Relaxed structures from a DFT study of an adlayer of CH2CHCHCH2 on Ru(10-15)

They can include metastable forms and reference structures, such as a clean host or a free molecule. Learned potentials proposed many of the starting structures, and made any amorphous part.

A slab (C24H36Ru80), relaxed in rev-vdW-DF2 with the first 40 atoms held:
140
Lattice="12.5651 0 0 -1.1695 10.7792 0 0 0 25" pbc="T T F"
Ru 6.883 0.747 6
Ru 6.591 3.442 6
Ru 6.299 6.136 6
Ru 6.006 8.831 6
Ru 0.308 0.034 6.134
Ru 0.016 2.728 6.134
Ru -0.276 5.423 6.134
Ru -0.569 8.118 6.134
Ru 4.544 1.856 6.803
Ru 4.252 4.551 6.803
Ru 3.96 7.246 6.803
Ru 3.667 9.941 6.803
Ru 10.535 1.143 6.937
Ru 10.242 3.838 6.937
Ru 9.95 6.533 6.937
Ru 9.657 9.227 6.937
Ru 2.498 0.271 7.607
Ru 2.205 2.966 7.607
Ru 1.913 5.661 7.607
Ru 1.621 8.355 7.607
Ru 8.196 2.252 7.741
Ru 7.903 4.947 7.741
Ru 7.611 7.642 7.741
Ru 7.318 10.337 7.741
Ru 0.159 1.381 8.411
Ru -0.134 4.075 8.411
Ru -0.426 6.77 8.411
Ru -0.718 9.465 8.411
Ru 6.149 0.667 8.544
Ru 5.857 3.362 8.544
Ru 5.564 6.057 8.544
Ru 5.272 8.752 8.544
Ru 10.385 2.49 9.214
Ru 10.092 5.185 9.214
Ru 9.8 7.88 9.214
Ru 9.508 10.574 9.214
Ru 3.81 1.777 9.348
Ru 3.518 4.471 9.348
Ru 3.225 7.166 9.348
Ru 2.933 9.861 9.348
Ru 8.361 0.903 10.028
Ru 8.057 3.605 10.019
Ru 7.76 6.297 10.016
Ru 7.443 8.995 9.99
Ru 1.783 0.189 10.111
Ru 1.488 2.902 10.104
Ru 1.183 5.582 10.117
Ru 0.886 8.277 10.113
Ru 5.985 2.007 10.782
Ru 5.691 4.71 10.784
Ru 5.4 7.405 10.771
Ru 5.11 10.093 10.794
Ru 11.969 1.29 10.98
Ru 11.676 4.001 10.96
Ru 11.384 6.702 10.951
Ru 11.112 9.391 10.988
Ru 3.962 0.413 11.623
Ru 3.644 3.117 11.613
Ru 3.344 5.787 11.623
Ru 3.041 8.507 11.606
Ru 9.349 5.127 11.694
Ru 9.041 7.767 11.721
Ru 8.762 10.518 11.734
Ru 9.593 2.394 11.779
Ru 1.637 1.539 12.285
Ru 1.31 4.257 12.302
Ru 1.025 6.905 12.303
Ru 0.762 9.614 12.302
Ru 7.546 0.855 12.465
Ru 7.226 3.552 12.509
Ru 6.932 6.228 12.501
Ru 6.546 8.924 12.587
Ru 12.355 0.066 13.224
Ru 11.998 2.671 13.167
Ru 11.62 5.343 13.176
Ru 4.624 7.314 13.243
Ru 11.444 8.037 13.19
Ru 5.294 1.911 13.305
Ru 4.9 4.605 13.331
C 8.547 9.155 13.442
Ru 4.24 9.959 13.368
H 9.233 10.127 13.538
H 9.349 8.289 13.585
C 8.855 2.268 13.908
H 9.982 2.313 13.967
H 2.35 1.488 14.102
H 8.552 1.31 14.39
C 8.232 3.478 14.425
C 1.343 1.088 14.483
H 2.515 4.399 14.485
C 7.513 9.161 14.465
H 8.859 4.361 14.561
C 7.473 6.643 14.563
H 3.285 6.652 14.634
H 8.566 6.653 14.552
H 2.06 9.159 14.745
C 6.86 7.938 14.779
C 4.052 5.865 14.901
H 3.819 0.793 15.029
C 0.542 2.225 15.011
C 6.92 3.431 14.953
C 3.466 4.554 15.021
H 7.278 10.067 15.028
C 4.585 0.021 15.172
H 1.663 0.309 15.196
C 11.43 0.47 15.16
C 6.246 2.197 15.214
H 7.083 5.887 15.243
C -0.24 8.263 15.186
C 3.019 9.43 15.191
H 10.355 0.278 15.256
C 11.769 1.901 15.31
C -0.427 5.291 15.291
C 11.007 6.145 15.268
C 11.081 7.591 15.303
H 0.68 7.683 15.288
H 6.897 1.341 15.429
H 1.037 3.1 15.438
H 6.486 4.33 15.395
H 0.568 5.705 15.477
H 10.034 5.707 15.504
H 5.998 8.018 15.455
H -0.158 9.286 15.548
H 11.987 4.307 15.723
H 4.723 6.175 15.712
H 10.2 8.136 15.659
H 5.302 0.287 15.946
H 5.437 2.298 15.939
H 11.131 2.565 15.906
H 10.802 10.591 15.865
H 3.167 2.737 16.162
C 3.604 3.741 16.224
C 3.438 8.567 16.299
H 2.826 7.67 16.442
H 5.09 9.645 17.148
C 4.429 8.775 17.189
C 4.171 4.107 17.39
H 4.599 5.1 17.546
H 4.597 8.077 18.01
H 4.213 3.417 18.232

A slab (C24H36Ru80), relaxed in rev-vdW-DF2 with the first 40 atoms held:
140
Lattice="12.5651 0 0 -1.1695 10.7792 0 0 0 25" pbc="T T F"
Ru 6.883 0.747 6
Ru 6.591 3.442 6
Ru 6.299 6.136 6
Ru 6.006 8.831 6
Ru 0.308 0.034 6.134
Ru 0.016 2.728 6.134
Ru -0.276 5.423 6.134
Ru -0.569 8.118 6.134
Ru 4.544 1.856 6.803
Ru 4.252 4.551 6.803
Ru 3.96 7.246 6.803
Ru 3.667 9.941 6.803
Ru 10.535 1.143 6.937
Ru 10.242 3.838 6.937
Ru 9.95 6.533 6.937
Ru 9.657 9.227 6.937
Ru 2.498 0.271 7.607
Ru 2.205 2.966 7.607
Ru 1.913 5.661 7.607
Ru 1.621 8.355 7.607
Ru 8.196 2.252 7.741
Ru 7.903 4.947 7.741
Ru 7.611 7.642 7.741
Ru 7.318 10.337 7.741
Ru 0.159 1.381 8.411
Ru -0.134 4.075 8.411
Ru -0.426 6.77 8.411
Ru -0.718 9.465 8.411
Ru 6.149 0.667 8.544
Ru 5.857 3.362 8.544
Ru 5.564 6.057 8.544
Ru 5.272 8.752 8.544
Ru 10.385 2.49 9.214
Ru 10.092 5.185 9.214
Ru 9.8 7.88 9.214
Ru 9.508 10.574 9.214
Ru 3.81 1.777 9.348
Ru 3.518 4.471 9.348
Ru 3.225 7.166 9.348
Ru 2.933 9.861 9.348
Ru 8.365 0.903 10.034
Ru 8.055 3.602 10.008
Ru 7.746 6.288 10
Ru 7.471 9.009 10.016
Ru 1.771 0.193 10.123
Ru 1.481 2.878 10.122
Ru 1.195 5.579 10.116
Ru 0.886 8.273 10.101
Ru 5.975 2.022 10.799
Ru 5.689 4.717 10.773
Ru 5.411 7.407 10.77
Ru 5.096 10.113 10.779
Ru 11.949 1.29 10.949
Ru 11.677 3.989 10.937
Ru 11.395 6.698 10.906
Ru 11.094 9.388 10.96
Ru 3.931 0.421 11.627
Ru 3.649 3.131 11.624
Ru 3.046 8.519 11.604
Ru 9.371 5.135 11.68
Ru 3.361 5.787 11.656
Ru 9.067 7.766 11.67
Ru 9.593 2.41 11.804
Ru 8.734 10.473 11.839
Ru 1.584 1.52 12.33
Ru 1.299 4.215 12.309
Ru 0.987 6.886 12.345
Ru 0.729 9.643 12.298
Ru 7.505 0.822 12.455
Ru 7.21 3.59 12.491
Ru 6.987 6.293 12.474
Ru 6.584 8.962 12.514
Ru 11.575 5.389 13.115
Ru 11.412 8.008 13.149
Ru 11.885 2.666 13.198
Ru 4.66 7.324 13.215
Ru 11.087 10.702 13.184
Ru 5.342 1.955 13.327
Ru 4.28 10.001 13.342
Ru 4.956 4.701 13.357
C 9.625 2.71 13.952
C 8.778 10.085 14.014
C 8.648 3.783 14.183
H 9.053 4.795 14.235
H 8.944 7.245 14.232
H 9.575 9.322 14.226
H 2.079 1.949 14.296
C 1.319 2.781 14.335
C 7.864 7.048 14.344
H 10.575 3.148 14.446
C 7.463 9.587 14.447
H 10.16 0.241 14.541
H 9.376 1.79 14.495
H 1.85 3.729 14.504
C 1.276 6.948 14.489
H 2.248 7.434 14.607
C 7.068 8.234 14.623
C 7.354 3.589 14.72
H 2.077 9.557 14.782
H 3.921 1.151 14.872
H 1.3 5.931 14.904
C 6.723 2.316 15.002
H 2.922 4.915 15.016
C 0.144 7.756 14.963
H 6.827 10.313 14.968
C 4.698 0.374 15.06
H 7.416 1.467 15.11
C 4.764 5.97 15.123
H 7.7 6.227 15.059
C 0.412 0.009 15.233
C 0.166 2.536 15.167
H 6.876 4.465 15.166
C 11.287 5.714 15.209
H 4.194 6.941 15.178
H 6.171 8.114 15.242
C 3.07 9.796 15.172
H 1.504 0.078 15.277
C 3.96 4.795 15.331
C 11.453 7.168 15.262
C 12.236 1.214 15.377
H 0.36 8.743 15.367
H 10.329 5.362 15.614
H -0.441 5.171 15.679
H 5.689 6.061 15.706
H 5.395 0.655 15.847
H -0.21 3.332 15.812
H 10.703 7.769 15.791
H 11.4 9.937 15.784
H 11.268 1.154 15.887
H 6.052 2.384 15.863
C 3.52 8.96 16.289
H 3.469 2.98 16.401
C 4.132 3.853 16.428
H 2.896 8.081 16.487
H 5.249 10.016 17
C 4.572 9.165 17.106
C 4.977 3.976 17.47
H 5.641 4.835 17.582
H 4.783 8.474 17.922
H 5.019 3.216 18.251

A slab (C28H42Ru80), relaxed in rev-vdW-DF2 with the first 40 atoms held:
150
Lattice="12.5651 0 0 -1.1695 10.7792 0 0 0 25" pbc="T T F"
Ru 6.883 0.747 6
Ru 6.591 3.442 6
Ru 6.299 6.136 6
Ru 6.006 8.831 6
Ru 0.308 0.034 6.134
Ru 0.016 2.728 6.134
Ru -0.276 5.423 6.134
Ru -0.569 8.118 6.134
Ru 4.544 1.856 6.803
Ru 4.252 4.551 6.803
Ru 3.96 7.246 6.803
Ru 3.667 9.941 6.803
Ru 10.535 1.143 6.937
Ru 10.242 3.838 6.937
Ru 9.95 6.533 6.937
Ru 9.657 9.227 6.937
Ru 2.498 0.271 7.607
Ru 2.205 2.966 7.607
Ru 1.913 5.661 7.607
Ru 1.621 8.355 7.607
Ru 8.196 2.252 7.741
Ru 7.903 4.947 7.741
Ru 7.611 7.642 7.741
Ru 7.318 10.337 7.741
Ru 0.159 1.381 8.411
Ru -0.134 4.075 8.411
Ru -0.426 6.77 8.411
Ru -0.718 9.465 8.411
Ru 6.149 0.667 8.544
Ru 5.857 3.362 8.544
Ru 5.564 6.057 8.544
Ru 5.272 8.752 8.544
Ru 10.385 2.49 9.214
Ru 10.092 5.185 9.214
Ru 9.8 7.88 9.214
Ru 9.508 10.574 9.214
Ru 3.81 1.777 9.348
Ru 3.518 4.471 9.348
Ru 3.225 7.166 9.348
Ru 2.933 9.861 9.348
Ru 8.357 0.915 10.006
Ru 8.077 3.599 10.012
Ru 7.746 6.305 10.011
Ru 7.46 8.985 10.025
Ru 1.759 0.18 10.114
Ru 1.474 2.878 10.113
Ru 1.177 5.581 10.108
Ru 0.894 8.276 10.088
Ru 5.951 2.02 10.812
Ru 5.696 4.703 10.796
Ru 5.387 7.41 10.809
Ru 5.105 10.079 10.797
Ru 11.384 6.726 10.928
Ru 11.093 9.38 10.927
Ru 11.968 1.325 10.973
Ru 11.666 3.979 10.971
Ru 3.906 0.445 11.57
Ru 3.659 3.099 11.614
Ru 3.352 5.796 11.59
Ru 9.342 5.139 11.72
Ru 9.068 7.832 11.687
Ru 8.798 10.485 11.666
Ru 9.606 2.398 11.805
Ru 3.07 8.524 11.758
Ru 1.589 1.528 12.285
Ru 1.312 4.239 12.311
Ru 0.981 6.82 12.34
Ru 0.677 9.566 12.31
Ru 7.525 0.832 12.402
Ru 7.28 3.491 12.445
Ru 6.92 6.222 12.45
Ru 6.81 8.932 12.565
Ru 11.573 5.362 13.108
Ru 11.024 10.747 13.113
Ru 11.863 2.673 13.305
Ru 11.341 8.091 13.27
Ru 4.54 10.021 13.349
Ru 5.145 1.838 13.394
Ru 4.622 7.197 13.356
Ru 5.149 4.545 13.457
H 8.7 5.187 13.643
C 8.895 2.568 13.841
C 2.519 8.913 13.815
H 2.038 4.663 14.018
H 1.384 9.128 14.024
H 2.521 1.633 14.057
H 8.021 3.289 14.142
C 9.685 5.486 14.121
C 1.727 5.782 14.074
H 2.868 9.937 14.215
H 8.557 1.62 14.293
H 8.97 8.69 14.307
C 7.889 8.63 14.443
C 7.188 9.852 14.547
H 7.79 10.763 14.487
C 10.096 3.013 14.59
H 7.212 6.223 14.575
H 9.557 6.436 14.649
C 2.936 6.481 14.639
C 6.126 6.03 14.714
C 3.083 7.895 14.733
H 0.6 0.493 14.82
C 3.387 1.577 14.752
H 3.493 3.743 14.801
C 10.378 4.418 14.774
H 0.953 5.724 14.86
C 12.341 1.248 14.979
H 1.351 2.73 15.002
C 4.074 2.817 14.981
H 5.631 6.989 15.064
H 7.567 7.808 15.075
C 5.843 9.928 15.113
C 6.275 0.372 15.218
H 6.816 1.329 15.163
C -0.46 7.561 15.241
C 0.33 2.534 15.322
H 0.618 7.72 15.286
H 10.281 2.427 15.495
H 3.347 5.967 15.523
H 1.315 10.537 15.513
H 11.53 0.869 15.615
C 5.886 4.88 15.552
H 11.813 6.566 15.596
C 11.253 8.648 15.556
H -0.832 9.624 15.62
H 10.918 4.654 15.696
H 3.487 8.291 15.675
C 3.1 0.613 15.814
H 7.978 4.348 15.797
H 5.542 9.097 15.762
H 4.645 2.851 15.911
H 5.468 0.376 15.95
H 4.957 4.901 16.132
C 6.975 4.175 16.199
C 10.074 8.545 16.414
C 0.01 3.276 16.535
H 9.484 9.463 16.518
H 0.519 4.246 16.62
C 3.434 0.691 17.116
H 10.234 6.524 17.101
C 9.683 7.467 17.119
C 6.858 3.39 17.289
H 4.003 1.527 17.528
H 11.31 1.909 17.589
C 11.806 2.882 17.568
H 7.731 2.913 17.736
H 5.896 3.219 17.778
H 8.797 7.502 17.754
H 1.95 10.695 17.817
H 11.677 3.517 18.445

A slab (C28H42Ru80), relaxed in rev-vdW-DF2 with the first 40 atoms held:
150
Lattice="12.5651 0 0 -1.1695 10.7792 0 0 0 25" pbc="T T F"
Ru 6.883 0.747 6
Ru 6.591 3.442 6
Ru 6.299 6.136 6
Ru 6.006 8.831 6
Ru 0.308 0.034 6.134
Ru 0.016 2.728 6.134
Ru -0.276 5.423 6.134
Ru -0.569 8.118 6.134
Ru 4.544 1.856 6.803
Ru 4.252 4.551 6.803
Ru 3.96 7.246 6.803
Ru 3.667 9.941 6.803
Ru 10.535 1.143 6.937
Ru 10.242 3.838 6.937
Ru 9.95 6.533 6.937
Ru 9.657 9.227 6.937
Ru 2.498 0.271 7.607
Ru 2.205 2.966 7.607
Ru 1.913 5.661 7.607
Ru 1.621 8.355 7.607
Ru 8.196 2.252 7.741
Ru 7.903 4.947 7.741
Ru 7.611 7.642 7.741
Ru 7.318 10.337 7.741
Ru 0.159 1.381 8.411
Ru -0.134 4.075 8.411
Ru -0.426 6.77 8.411
Ru -0.718 9.465 8.411
Ru 6.149 0.667 8.544
Ru 5.857 3.362 8.544
Ru 5.564 6.057 8.544
Ru 5.272 8.752 8.544
Ru 10.385 2.49 9.214
Ru 10.092 5.185 9.214
Ru 9.8 7.88 9.214
Ru 9.508 10.574 9.214
Ru 3.81 1.777 9.348
Ru 3.518 4.471 9.348
Ru 3.225 7.166 9.348
Ru 2.933 9.861 9.348
Ru 8.334 0.909 10.003
Ru 8.06 3.614 10.018
Ru 7.757 6.294 9.995
Ru 7.46 8.984 10.021
Ru 1.762 0.182 10.122
Ru 1.478 2.877 10.115
Ru 1.185 5.585 10.104
Ru 0.886 8.274 10.097
Ru 5.966 2 10.81
Ru 5.715 4.71 10.762
Ru 5.379 7.427 10.831
Ru 5.111 10.089 10.795
Ru 11.981 1.305 10.932
Ru 11.674 3.987 10.949
Ru 11.377 6.712 10.96
Ru 11.098 9.37 10.965
Ru 3.89 0.451 11.58
Ru 3.657 3.098 11.599
Ru 3.373 5.824 11.601
Ru 9.655 2.401 11.687
Ru 9.07 7.838 11.674
Ru 8.769 10.499 11.665
Ru 9.303 5.128 11.801
Ru 3.057 8.521 11.78
Ru 1.569 1.524 12.307
Ru 1.344 4.244 12.303
Ru 0.997 6.811 12.343
Ru 0.671 9.58 12.335
Ru 7.542 0.832 12.429
Ru 6.955 6.207 12.446
Ru 7.318 3.458 12.555
Ru 6.794 8.924 12.559
Ru 11.546 5.34 13.105
Ru 10.986 10.776 13.104
Ru 11.946 2.655 13.191
Ru 5.039 4.604 13.207
Ru 11.364 8.04 13.345
Ru 4.495 10.074 13.324
Ru 5.161 1.953 13.379
Ru 4.638 7.18 13.376
C 8.627 5.464 13.923
C 2.531 8.953 13.858
H 9.694 2.943 14.041
H 2.038 4.687 14.062
C 1.748 5.809 14.099
H 7.89 6.312 14.136
H 1.408 9.173 14.071
H 2.693 2.585 14.255
C 8.617 2.961 14.295
H 2.873 9.985 14.26
C 8.011 4.232 14.45
C 9.977 5.921 14.37
H 8.859 8.757 14.426
H 8.777 0.093 14.463
H 9.934 7.035 14.521
C 7.775 8.713 14.512
C 7.052 9.925 14.559
C 2.954 6.505 14.677
C 3.116 7.917 14.749
C 3.52 2.219 14.885
H 0.943 5.784 14.858
C 11.611 1.458 14.959
H 8.317 2.156 14.97
H 12.144 0.485 15.1
C 4.585 3.174 15.082
H 4.29 4.263 15.074
H 7.376 7.88 15.098
C 5.712 9.959 15.124
C 6.133 0.387 15.235
H 6.684 1.335 15.193
H 7.203 4.355 15.18
H 10.578 1.391 15.315
C -0.155 2.599 15.344
H 10.298 5.457 15.323
C -0.315 7.733 15.326
H 0.769 7.827 15.314
H 2.33 0.498 15.375
H 0.927 2.447 15.368
H -0.528 9.839 15.441
C 11.476 8.902 15.525
H 3.37 5.995 15.561
H 3.553 8.306 15.68
H 5.432 9.1 15.744
C 3.071 1.185 15.807
H -0.656 6.804 15.792
H 5.301 0.388 15.94
H 5.292 3.014 15.907
C 11.977 3.627 16.285
H 0.135 4.437 16.442
C 10.306 8.982 16.399
H 9.768 9.937 16.391
H 10.101 2.846 16.946
C 10.851 3.636 17.023
H 7.037 6.698 16.982
C 3.406 1.027 17.102
C 9.867 8.025 17.237
C 6.096 6.264 17.332
H 5.208 6.897 17.292
H 10.363 7.057 17.329
H 8.154 4.555 17.539
H 4.103 1.702 17.602
H 2.966 0.23 17.705
H 10.658 4.432 17.743
C 6.05 5.009 17.812
C 7.204 4.133 17.885
H 8.996 8.195 17.872
H 5.096 4.6 18.166
C 7.167 2.865 18.327
H 8.062 2.243 18.362
H 6.237 2.413 18.681

A slab (C28H42Ru80), relaxed in rev-vdW-DF2 with the first 40 atoms held:
150
Lattice="12.5651 0 0 -1.1695 10.7792 0 0 0 25" pbc="T T F"
Ru 6.883 0.747 6
Ru 6.591 3.442 6
Ru 6.299 6.136 6
Ru 6.006 8.831 6
Ru 0.308 0.034 6.134
Ru 0.016 2.728 6.134
Ru -0.276 5.423 6.134
Ru -0.569 8.118 6.134
Ru 4.544 1.856 6.803
Ru 4.252 4.551 6.803
Ru 3.96 7.246 6.803
Ru 3.667 9.941 6.803
Ru 10.535 1.143 6.937
Ru 10.242 3.838 6.937
Ru 9.95 6.533 6.937
Ru 9.657 9.227 6.937
Ru 2.498 0.271 7.607
Ru 2.205 2.966 7.607
Ru 1.913 5.661 7.607
Ru 1.621 8.355 7.607
Ru 8.196 2.252 7.741
Ru 7.903 4.947 7.741
Ru 7.611 7.642 7.741
Ru 7.318 10.337 7.741
Ru 0.159 1.381 8.411
Ru -0.134 4.075 8.411
Ru -0.426 6.77 8.411
Ru -0.718 9.465 8.411
Ru 6.149 0.667 8.544
Ru 5.857 3.362 8.544
Ru 5.564 6.057 8.544
Ru 5.272 8.752 8.544
Ru 10.385 2.49 9.214
Ru 10.092 5.185 9.214
Ru 9.8 7.88 9.214
Ru 9.508 10.574 9.214
Ru 3.81 1.777 9.348
Ru 3.518 4.471 9.348
Ru 3.225 7.166 9.348
Ru 2.933 9.861 9.348
Ru 8.346 0.913 10.014
Ru 8.073 3.594 10.018
Ru 7.756 6.297 10.015
Ru 7.454 8.983 10.023
Ru 1.758 0.184 10.119
Ru 1.477 2.88 10.114
Ru 1.181 5.579 10.097
Ru 0.885 8.281 10.085
Ru 5.956 2.012 10.811
Ru 5.683 4.703 10.805
Ru 5.382 7.414 10.846
Ru 5.103 10.08 10.79
Ru 11.665 3.994 10.942
Ru 11.971 1.305 10.956
Ru 11.371 6.722 10.951
Ru 11.083 9.374 10.95
Ru 3.905 0.445 11.568
Ru 3.658 3.13 11.603
Ru 3.36 5.805 11.595
Ru 9.066 7.835 11.684
Ru 3.052 8.524 11.745
Ru 8.788 10.49 11.658
Ru 9.623 2.38 11.808
Ru 9.304 5.124 11.762
Ru 1.578 1.525 12.308
Ru 1.317 4.25 12.295
Ru 0.98 6.827 12.314
Ru 0.657 9.58 12.32
Ru 7.542 0.813 12.432
Ru 7.258 3.495 12.467
Ru 6.974 6.208 12.454
Ru 6.783 8.922 12.543
Ru 11.575 5.38 13.079
Ru 11.025 10.756 13.119
Ru 11.893 2.668 13.238
Ru 11.358 8.056 13.342
Ru 4.482 10.049 13.319
Ru 5.135 1.884 13.375
Ru 4.598 7.19 13.386
Ru 5.221 4.64 13.626
C 2.479 8.945 13.787
C 9.532 2.748 13.914
C 8.824 5.164 13.876
H 2.325 2.007 14.042
H 1.968 4.683 14.028
H 1.348 9.166 14.011
C 1.658 5.807 14.06
H 7.955 5.835 14.122
C 8.485 3.753 14.192
H 2.829 9.966 14.201
H 8.667 0.243 14.339
H 10.513 3.308 14.255
H 8.921 9.054 14.304
C 10.042 5.822 14.422
C 7.851 8.894 14.441
C 7.013 10.037 14.488
C 3.236 1.723 14.633
H 9.429 1.865 14.555
C 2.847 6.513 14.644
H 9.836 6.908 14.559
C 3.02 7.925 14.71
H 3.529 3.842 14.765
H 0.855 5.758 14.825
C 4.045 2.872 14.936
C 12.095 1.41 15.03
H 0.357 0.68 15.088
H 6.698 1.442 15.087
H 7.895 3.563 15.095
C 5.839 6.199 15.132
H 7.607 8.06 15.099
C 5.702 10.059 15.113
C 6.12 0.5 15.174
H 6.879 6.508 15.208
H 1.073 10.686 15.234
H 1.071 2.907 15.315
H 5.191 7.092 15.328
C -0.362 7.726 15.335
H 0.714 7.894 15.345
C -0.009 2.744 15.36
H 10.403 5.396 15.377
H 11.172 1.065 15.513
H -0.729 9.804 15.528
C 2.897 0.696 15.614
H 3.216 6.022 15.555
C 11.346 8.833 15.554
H 3.401 8.327 15.66
H -0.642 6.767 15.776
H 5.454 9.247 15.806
H 5.319 0.526 15.912
H 4.578 2.824 15.887
C 5.548 5.025 15.891
H 4.527 4.89 16.255
C 11.912 3.593 16.361
C 10.168 8.824 16.421
H 9.6 9.76 16.451
H -0.127 4.535 16.56
H 7.59 4.729 16.58
C 6.552 4.418 16.742
C 3.229 0.639 16.919
H 10.232 2.409 16.97
C 10.805 3.333 17.083
C 9.757 7.82 17.217
H 10.284 6.865 17.272
H 3.834 1.404 17.409
H 1.698 10.6 17.545
C 6.292 3.567 17.756
H 10.443 4.044 17.827
H 8.878 7.934 17.853
H 5.271 3.269 18.008
H 7.091 3.168 18.381
